Relaxed structures from a DFT study of NH adsorbed on Ru(0001) precovered with 5.9 NH per nm²

They can include metastable forms and reference structures, such as a clean host or a free molecule. Learned potentials proposed many of the starting structures, and made any amorphous part.

A slab (H7N7Ru64), relaxed in rev-vdW-DF2 with the first 32 atoms held:
78
Lattice="10.8425 0 0 -5.4212 9.3898 0 0 0 22.5" pbc="T T F"
Ru 0 1.565 6
Ru 2.711 1.565 6
Ru 5.421 1.565 6
Ru 8.132 1.565 6
Ru -1.355 3.912 6
Ru 1.355 3.912 6
Ru 4.066 3.912 6
Ru 6.777 3.912 6
Ru -2.711 6.26 6
Ru 0 6.26 6
Ru 2.711 6.26 6
Ru 5.421 6.26 6
Ru -4.066 8.607 6
Ru -1.355 8.607 6
Ru 1.355 8.607 6
Ru 4.066 8.607 6
Ru 1.355 0.783 8.138
Ru 4.066 0.783 8.138
Ru 6.777 0.783 8.138
Ru 9.487 0.783 8.138
Ru 0 3.13 8.138
Ru 2.711 3.13 8.138
Ru 5.421 3.13 8.138
Ru 8.132 3.13 8.138
Ru -1.355 5.477 8.138
Ru 1.355 5.477 8.138
Ru 4.066 5.477 8.138
Ru 6.777 5.477 8.138
Ru -2.711 7.825 8.138
Ru 0 7.825 8.138
Ru 2.711 7.825 8.138
Ru 5.421 7.825 8.138
Ru 1.343 3.902 10.226
Ru 6.797 3.921 10.237
Ru -1.377 8.591 10.221
Ru 4.087 8.616 10.235
Ru -0.014 1.584 10.274
Ru 2.731 1.575 10.289
Ru 5.406 1.559 10.284
Ru 8.151 1.569 10.277
Ru -1.341 3.891 10.273
Ru 4.063 3.901 10.279
Ru -2.738 6.275 10.286
Ru 0.024 6.264 10.287
Ru 2.696 6.26 10.278
Ru 5.439 6.266 10.255
Ru -4.063 8.579 10.284
Ru 1.347 8.598 10.283
Ru 1.314 0.755 12.305
Ru 6.809 0.805 12.311
Ru -1.4 5.457 12.306
Ru 4.101 5.5 12.35
Ru 9.484 0.873 12.393
Ru -0.055 3.1 12.399
Ru 2.775 3.108 12.45
Ru 5.366 3.069 12.445
Ru 8.217 3.076 12.391
Ru -2.721 7.821 12.387
Ru 2.631 7.807 12.445
Ru 4.054 0.839 12.465
Ru 1.368 5.543 12.451
Ru 6.799 5.516 12.485
Ru 0.045 7.788 12.46
Ru 5.472 7.819 12.481
N 6.853 3.832 13.615
N 1.322 3.891 13.617
N 4.04 8.701 13.616
N 5.383 6.235 13.711
N -1.38 8.591 13.651
N 4.058 2.345 13.804
N 1.348 7.039 13.803
H 6.856 3.819 14.64
H 1.318 3.886 14.642
H 4.034 8.702 14.641
H 5.387 6.239 14.738
H -1.38 8.586 14.676
H 4.058 2.345 14.83
H 1.344 7.044 14.829

A slab (H7N7Ru64), relaxed in rev-vdW-DF2 with the first 32 atoms held:
78
Lattice="10.8425 0 0 -5.4212 9.3898 0 0 0 22.5" pbc="T T F"
Ru 0 1.565 6
Ru 2.711 1.565 6
Ru 5.421 1.565 6
Ru 8.132 1.565 6
Ru -1.355 3.912 6
Ru 1.355 3.912 6
Ru 4.066 3.912 6
Ru 6.777 3.912 6
Ru -2.711 6.26 6
Ru 0 6.26 6
Ru 2.711 6.26 6
Ru 5.421 6.26 6
Ru -4.066 8.607 6
Ru -1.355 8.607 6
Ru 1.355 8.607 6
Ru 4.066 8.607 6
Ru 1.355 0.783 8.138
Ru 4.066 0.783 8.138
Ru 6.777 0.783 8.138
Ru 9.487 0.783 8.138
Ru 0 3.13 8.138
Ru 2.711 3.13 8.138
Ru 5.421 3.13 8.138
Ru 8.132 3.13 8.138
Ru -1.355 5.477 8.138
Ru 1.355 5.477 8.138
Ru 4.066 5.477 8.138
Ru 6.777 5.477 8.138
Ru -2.711 7.825 8.138
Ru 0 7.825 8.138
Ru 2.711 7.825 8.138
Ru 5.421 7.825 8.138
Ru -1.371 3.914 10.238
Ru 4.09 3.913 10.233
Ru -1.367 8.622 10.231
Ru 4.088 8.62 10.233
Ru -0.025 1.575 10.267
Ru 2.736 1.572 10.261
Ru 5.407 1.583 10.278
Ru 8.147 1.579 10.277
Ru 1.359 3.896 10.279
Ru 6.782 3.9 10.259
Ru -2.7 6.273 10.28
Ru -0.014 6.271 10.258
Ru 2.724 6.274 10.257
Ru 5.413 6.276 10.282
Ru -4.066 8.581 10.268
Ru 1.36 8.597 10.289
Ru 6.776 0.849 12.31
Ru 1.359 0.854 12.335
Ru 1.355 5.578 12.327
Ru 4.098 0.763 12.384
Ru 9.453 0.761 12.384
Ru 4.053 5.447 12.352
Ru -1.344 5.451 12.356
Ru 6.778 5.576 12.4
Ru -2.763 7.793 12.407
Ru 5.481 7.785 12.412
Ru 0.043 3.092 12.473
Ru 2.677 3.089 12.471
Ru 5.364 3.078 12.493
Ru 8.199 3.078 12.489
Ru 0.048 7.779 12.466
Ru 2.667 7.78 12.467
N 6.783 3.946 13.601
N -1.384 8.596 13.638
N 4.103 8.592 13.636
N -1.285 3.96 13.694
N 4.004 3.96 13.694
N 1.359 2.274 13.769
N 1.357 6.984 13.785
H 6.785 3.997 14.626
H -1.296 3.961 14.72
H 4.018 3.962 14.72
H -1.397 8.587 14.663
H 4.123 8.578 14.661
H 1.363 2.285 14.794
H 1.356 6.983 14.81

A slab (H7N7Ru64), relaxed in rev-vdW-DF2 with the first 32 atoms held:
78
Lattice="10.8425 0 0 -5.4212 9.3898 0 0 0 22.5" pbc="T T F"
Ru 0 1.565 6
Ru 2.711 1.565 6
Ru 5.421 1.565 6
Ru 8.132 1.565 6
Ru -1.355 3.912 6
Ru 1.355 3.912 6
Ru 4.066 3.912 6
Ru 6.777 3.912 6
Ru -2.711 6.26 6
Ru 0 6.26 6
Ru 2.711 6.26 6
Ru 5.421 6.26 6
Ru -4.066 8.607 6
Ru -1.355 8.607 6
Ru 1.355 8.607 6
Ru 4.066 8.607 6
Ru 1.355 0.783 8.138
Ru 4.066 0.783 8.138
Ru 6.777 0.783 8.138
Ru 9.487 0.783 8.138
Ru 0 3.13 8.138
Ru 2.711 3.13 8.138
Ru 5.421 3.13 8.138
Ru 8.132 3.13 8.138
Ru -1.355 5.477 8.138
Ru 1.355 5.477 8.138
Ru 4.066 5.477 8.138
Ru 6.777 5.477 8.138
Ru -2.711 7.825 8.138
Ru 0 7.825 8.138
Ru 2.711 7.825 8.138
Ru 5.421 7.825 8.138
Ru 1.367 3.891 10.235
Ru 5.432 6.273 10.246
Ru -1.375 8.612 10.237
Ru 4.084 8.617 10.24
Ru -0.016 1.575 10.278
Ru 2.736 1.572 10.293
Ru 5.405 1.564 10.256
Ru 8.15 1.561 10.274
Ru -1.339 3.9 10.268
Ru 4.067 3.892 10.271
Ru 6.78 3.914 10.254
Ru -2.73 6.268 10.28
Ru 0.017 6.25 10.282
Ru 2.701 6.264 10.282
Ru -4.077 8.583 10.277
Ru 1.345 8.598 10.28
Ru 1.358 0.768 12.304
Ru -1.399 5.457 12.302
Ru 4.1 5.457 12.349
Ru 6.773 0.802 12.359
Ru 9.471 0.86 12.393
Ru -0.053 3.091 12.401
Ru 2.748 3.131 12.391
Ru 8.239 3.087 12.389
Ru -2.729 7.808 12.371
Ru 2.624 7.814 12.447
Ru 4.034 0.793 12.491
Ru 5.382 3.105 12.467
Ru 1.378 5.529 12.462
Ru 6.799 5.534 12.466
Ru 0.036 7.75 12.467
Ru 5.453 7.825 12.474
N 1.345 3.86 13.62
N 6.889 3.898 13.607
N 4.033 8.697 13.621
N 5.456 1.53 13.693
N 5.378 6.235 13.695
N -1.419 8.529 13.662
N 1.354 7.033 13.806
H 1.345 3.841 14.645
H 6.888 3.872 14.632
H 4.02 8.699 14.646
H 5.482 1.53 14.719
H 5.381 6.218 14.722
H -1.412 8.527 14.687
H 1.349 7.036 14.832

A slab (H7N7Ru64), relaxed in rev-vdW-DF2 with the first 32 atoms held:
78
Lattice="10.8425 0 0 -5.4212 9.3898 0 0 0 22.5" pbc="T T F"
Ru 0 1.565 6
Ru 2.711 1.565 6
Ru 5.421 1.565 6
Ru 8.132 1.565 6
Ru -1.355 3.912 6
Ru 1.355 3.912 6
Ru 4.066 3.912 6
Ru 6.777 3.912 6
Ru -2.711 6.26 6
Ru 0 6.26 6
Ru 2.711 6.26 6
Ru 5.421 6.26 6
Ru -4.066 8.607 6
Ru -1.355 8.607 6
Ru 1.355 8.607 6
Ru 4.066 8.607 6
Ru 1.355 0.783 8.138
Ru 4.066 0.783 8.138
Ru 6.777 0.783 8.138
Ru 9.487 0.783 8.138
Ru 0 3.13 8.138
Ru 2.711 3.13 8.138
Ru 5.421 3.13 8.138
Ru 8.132 3.13 8.138
Ru -1.355 5.477 8.138
Ru 1.355 5.477 8.138
Ru 4.066 5.477 8.138
Ru 6.777 5.477 8.138
Ru -2.711 7.825 8.138
Ru 0 7.825 8.138
Ru 2.711 7.825 8.138
Ru 5.421 7.825 8.138
Ru -1.349 3.885 10.245
Ru 1.33 3.909 10.245
Ru 6.804 3.914 10.228
Ru 2.702 6.261 10.246
Ru 5.43 6.269 10.234
Ru -4.073 8.607 10.232
Ru 1.37 8.619 10.232
Ru 0.013 1.577 10.28
Ru 2.696 1.554 10.255
Ru 5.44 1.566 10.268
Ru 8.116 1.596 10.285
Ru 4.077 3.909 10.274
Ru -2.715 6.261 10.293
Ru 0.018 6.266 10.293
Ru -1.367 8.595 10.27
Ru 4.063 8.585 10.289
Ru 9.471 0.787 12.307
Ru 4.073 0.875 12.341
Ru 1.312 0.819 12.396
Ru 6.795 0.76 12.364
Ru 0.099 3.093 12.402
Ru 2.717 3.063 12.38
Ru 1.409 5.432 12.372
Ru 6.699 5.44 12.364
Ru 4.072 5.535 12.351
Ru -1.323 5.551 12.445
Ru 5.439 7.795 12.364
Ru 5.378 3.091 12.48
Ru 8.089 3.095 12.479
Ru -2.675 7.783 12.475
Ru -0.071 7.829 12.478
Ru 2.731 7.821 12.486
N -1.267 3.879 13.604
N -4.116 8.636 13.637
N 6.718 3.947 13.699
N 2.747 6.185 13.681
N 1.344 8.673 13.678
N 4.002 2.319 13.756
N -1.36 7.042 13.806
H -1.247 3.88 14.63
H 6.717 3.963 14.725
H 2.749 6.179 14.706
H -4.147 8.648 14.662
H 1.346 8.665 14.704
H 3.991 2.314 14.781
H -1.352 7.043 14.832

A slab (H7N7Ru64), relaxed in rev-vdW-DF2 with the first 32 atoms held:
78
Lattice="10.8425 0 0 -5.4212 9.3898 0 0 0 22.5" pbc="T T F"
Ru 0 1.565 6
Ru 2.711 1.565 6
Ru 5.421 1.565 6
Ru 8.132 1.565 6
Ru -1.355 3.912 6
Ru 1.355 3.912 6
Ru 4.066 3.912 6
Ru 6.777 3.912 6
Ru -2.711 6.26 6
Ru 0 6.26 6
Ru 2.711 6.26 6
Ru 5.421 6.26 6
Ru -4.066 8.607 6
Ru -1.355 8.607 6
Ru 1.355 8.607 6
Ru 4.066 8.607 6
Ru 1.355 0.783 8.138
Ru 4.066 0.783 8.138
Ru 6.777 0.783 8.138
Ru 9.487 0.783 8.138
Ru 0 3.13 8.138
Ru 2.711 3.13 8.138
Ru 5.421 3.13 8.138
Ru 8.132 3.13 8.138
Ru -1.355 5.477 8.138
Ru 1.355 5.477 8.138
Ru 4.066 5.477 8.138
Ru 6.777 5.477 8.138
Ru -2.711 7.825 8.138
Ru 0 7.825 8.138
Ru 2.711 7.825 8.138
Ru 5.421 7.825 8.138
Ru 2.712 1.544 10.249
Ru 8.147 1.563 10.243
Ru 6.792 3.912 10.249
Ru -0.019 6.26 10.233
Ru 5.44 6.273 10.249
Ru 0.023 1.548 10.27
Ru 5.42 1.551 10.268
Ru -1.371 3.919 10.282
Ru 1.37 3.921 10.278
Ru 4.057 3.915 10.287
Ru -2.715 6.232 10.286
Ru 2.698 6.25 10.275
Ru -4.084 8.622 10.253
Ru -1.338 8.614 10.281
Ru 1.342 8.6 10.275
Ru 4.094 8.604 10.283
Ru -0.03 3.099 12.307
Ru 5.457 3.107 12.346
Ru 2.725 7.856 12.306
Ru 6.721 0.705 12.401
Ru 4.173 0.765 12.404
Ru 9.532 0.755 12.368
Ru 2.722 3.21 12.443
Ru -1.372 5.47 12.387
Ru 3.98 5.455 12.443
Ru -2.703 7.808 12.364
Ru -0.015 7.889 12.402
Ru 1.325 0.8 12.48
Ru 8.177 3.14 12.495
Ru 1.391 5.444 12.455
Ru 6.809 5.437 12.47
Ru 5.4 7.862 12.469
N 8.163 1.438 13.626
N 2.8 1.598 13.615
N -0.031 6.295 13.627
N 5.365 6.252 13.637
N 6.754 3.854 13.697
N -4.011 8.588 13.671
N 2.691 4.701 13.797
H 2.828 1.585 14.64
H 8.153 1.42 14.65
H 6.746 3.836 14.723
H 5.376 6.231 14.662
H -0.044 6.315 14.652
H -3.984 8.564 14.697
H 2.705 4.697 14.823
